Relaxed crystal structures

Sr2Fe3Sb(PO4)6 (R3), relaxed in r2SCAN+U+rVV10:
{"group": "R3", "cell": {"a": 8.214, "c": 22.92}, "sites": [["Sr", "3a", 0, 0, -0.0007], ["Sr", "3a", 0, 0, 0.4958], ["Fe", "3a", 0, 0, 0.1478], ["Fe", "3a", 0, 0, 0.347], ["Fe", "3a", 0, 0, 0.6422], ["Sb", "3a", 0, 0, 0.8421], ["P", "9b", 0.0004, 0.7072, 0.744], ["P", "9b", 0.0019, 0.2912, 0.2444], ["O", "9b", 0.0824, 0.2109, 0.8975], ["O", "9b", -0.0373, 0.7999, 0.4074], ["O", "9b", 0.0794, 0.2301, 0.1939], ["O", "9b", 0.0038, 0.8022, 0.6873], ["O", "9b", 0.145, 0.4514, 0.9684], ["O", "9b", 0.1859, 0.7488, 0.4628], ["O", "9b", 0.1258, 0.5036, 0.2509], ["O", "9b", 0.2008, 0.7508, 0.7569]]}

FeTiSbO6 (P42nm), relaxed in r2SCAN+U+rVV10:
{"group": "P4_2nm", "cell": {"a": 4.619, "c": 9.126}, "sites": [["Fe", "2a", 0, 0, 0], ["Ti", "2a", 0, 0, 0.3306], ["Sb", "2a", 0, 0, 0.6666], ["O", "4c", 0.1923, 0.1923, 0.4988], ["O", "4c", 0.1963, 0.1963, 0.1708], ["O", "4c", 0.1985, 0.1985, 0.83]]}

FeVSbO6 (P42nm), relaxed in r2SCAN+U+rVV10:
{"group": "P4_2nm", "cell": {"a": 4.561, "c": 9.144}, "sites": [["Fe", "2a", 0, 0, 0], ["V", "2a", 0, 0, 0.3319], ["Sb", "2a", 0, 0, 0.6644], ["O", "4c", 0.192, 0.192, 0.4943], ["O", "4c", 0.1951, 0.1951, 0.168], ["O", "4c", 0.2045, 0.2045, 0.8278]]}

Sr3Fe3SbSi2O14 (P321), relaxed in r2SCAN+U+rVV10:
{"group": "P321", "cell": {"a": 8.287, "c": 5.156}, "sites": [["Sr", "3e", 0.4338, 0, 0], ["Fe", "3f", 0.7528, 0, 0.5], ["Sb", "1a", 0, 0, 0], ["Si", "2d", "1/3", "2/3", 0.4621], ["O", "2d", "1/3", "2/3", 0.7726], ["O", "6g", 0.0871, 0.2205, 0.7726], ["O", "6g", 0.1682, 0.6946, 0.3299]]}

Ca3Fe3SbSi2O14 (P321), relaxed in r2SCAN+U+rVV10:
{"group": "P321", "cell": {"a": 8.085, "c": 5.069}, "sites": [["Ca", "3e", 0.4279, 0, 0], ["Fe", "3f", 0.7513, 0, 0.5], ["Sb", "1a", 0, 0, 0], ["Si", "2d", "1/3", "2/3", 0.4464], ["O", "2d", "1/3", "2/3", 0.7624], ["O", "6g", 0.0763, 0.2228, 0.7664], ["O", "6g", 0.1545, 0.6774, 0.3088]]}

CaCu3Fe2Sb2O12 (Pn-3), relaxed in r2SCAN+U+rVV10:
{"group": "Pn-3", "origin": 2, "cell": {"a": 7.487}, "sites": [["Ca", "2a", 0.25, 0.25, 0.25], ["Cu", "6d", 0.25, 0.75, 0.75], ["Fe", "4b", 0, 0, 0], ["Sb", "4c", 0.5, 0.5, 0.5], ["O", "24h", 0.0554, 0.5753, 0.7522]]}
